Relaxed structures from a DFT study of perovskite SrTiO3 with 1 Zn for Ti and 2 La for Sr in 4 formula units; lowest arrangement found, stress-free

They can include metastable forms, forms that only their symmetry keeps from distorting, and reference structures, such as a clean host or a free molecule. Many lattices were held, and may come from another functional. Learned potentials proposed many of the starting structures, and made any amorphous part.

A crystal, started in the perovskite structure (2 La, 12 O, 2 Sr, 3 Ti and 1 Zn atoms), loosely relaxed in PBEsol with the lattice free:
20
Lattice="3.9279 3.939 0.0132 3.893 -3.9042 0.0085 -0.0217 -0.0047 -7.7951" pbc="T T T"
O 5.596 1.729 -7.758
O 2.269 2.172 -7.705
O 3.91 -2.192 -6.146
O 2.062 -0.09 -6.114
Ti 1.977 -1.979 -5.862
Ti 1.989 1.951 -5.847
O 5.791 -0.037 -5.582
O 3.949 2.076 -5.549
O 1.711 1.604 -4.003
O 2.27 -1.837 -3.942
Sr 3.883 0.073 -3.826
La 7.774 0.051 -3.828
O 5.749 0.039 -2.188
O 4.016 2.184 -2.22
Zn 1.996 1.909 -1.957
Ti 5.905 1.924 -1.946
O 3.87 -2.271 -1.69
O 2.134 -0.132 -1.711
Sr 3.996 -0.141 -0.076
La 4.039 3.812 -0.073

A crystal, started in the perovskite structure (2 La, 12 O, 2 Sr, 3 Ti and 1 Zn atoms), relaxed in PBEsol with the lattice free:
20
Lattice="3.9206 3.9045 -0.0034 3.918 -3.9019 0.0026 0.0008 0.006 -7.8385" pbc="T T T"
La 3.833 -3.804 -7.746
La 3.782 0.107 -7.749
O 3.863 -1.722 -6.224
O 1.763 -0.062 -6.216
Zn 5.874 -1.939 -5.837
Ti 5.879 1.949 -5.803
O 6.163 0.077 -5.743
O 4.015 1.728 -5.717
Sr 4.02 -0.047 -3.966
Sr 3.964 3.818 -3.96
O 2.183 -1.717 -3.898
O 5.654 -2.148 -3.811
O 6.095 0.008 -2.152
O 3.979 1.769 -2.182
Ti 5.831 -1.924 -1.979
Ti 5.823 1.945 -1.949
O 3.942 -1.787 -1.627
O 1.826 -0.018 -1.649
O 2.331 2.148 -0.097
O 5.672 1.662 -0.05

A crystal, started in the perovskite structure (2 La, 12 O, 2 Sr, 3 Ti and 1 Zn atoms), relaxed in r2SCAN+rVV10 with the lattice free:
20
Lattice="3.9302 3.922 -0.0034 3.9151 -3.9068 0.0023 0.0011 0.0057 -7.8522" pbc="T T T"
La 3.822 0.086 -7.758
La 7.783 0.078 -7.758
O 3.866 -1.761 -6.221
O 1.802 -0.057 -6.202
Zn 5.876 -1.939 -5.846
O 6.115 0.087 -5.767
Ti 5.889 1.964 -5.812
O 4.018 1.79 -5.732
Sr 4.004 -0.023 -3.973
Sr 3.959 3.851 -3.969
O 2.187 -1.737 -3.905
O 5.666 -2.137 -3.819
O 3.983 1.825 -2.184
O 6.057 0.022 -2.145
Ti 5.843 -1.936 -1.987
Ti 5.842 1.953 -1.959
O 1.862 -0.012 -1.671
O 3.94 -1.819 -1.642
O 5.674 1.708 -0.051
O 2.311 2.155 -0.095

A crystal, started in the perovskite structure (2 La, 12 O, 2 Sr, 3 Ti and 1 Zn atoms), relaxed in LDA with the lattice free:
20
Lattice="3.8828 3.8773 -0.0036 3.8702 -3.8647 0.0028 0.0008 0.0064 -7.7605" pbc="T T T"
La 3.798 -3.782 -7.669
La 3.764 0.101 -7.674
O 3.823 -1.726 -6.159
O 1.765 -0.054 -6.144
Zn 5.809 -1.918 -5.777
Ti 5.82 1.944 -5.752
O 6.066 0.08 -5.685
O 3.964 1.747 -5.655
O 2.163 -1.701 -3.854
Sr 3.98 -0.037 -3.932
Sr 3.923 3.793 -3.924
O 5.58 -2.123 -3.782
O 3.926 1.769 -2.16
O 6.013 0.017 -2.127
Ti 5.784 -1.911 -1.964
Ti 5.783 1.938 -1.938
O 3.885 -1.776 -1.611
O 1.808 -0.012 -1.637
O 2.29 2.134 -0.089
O 5.606 1.673 -0.041
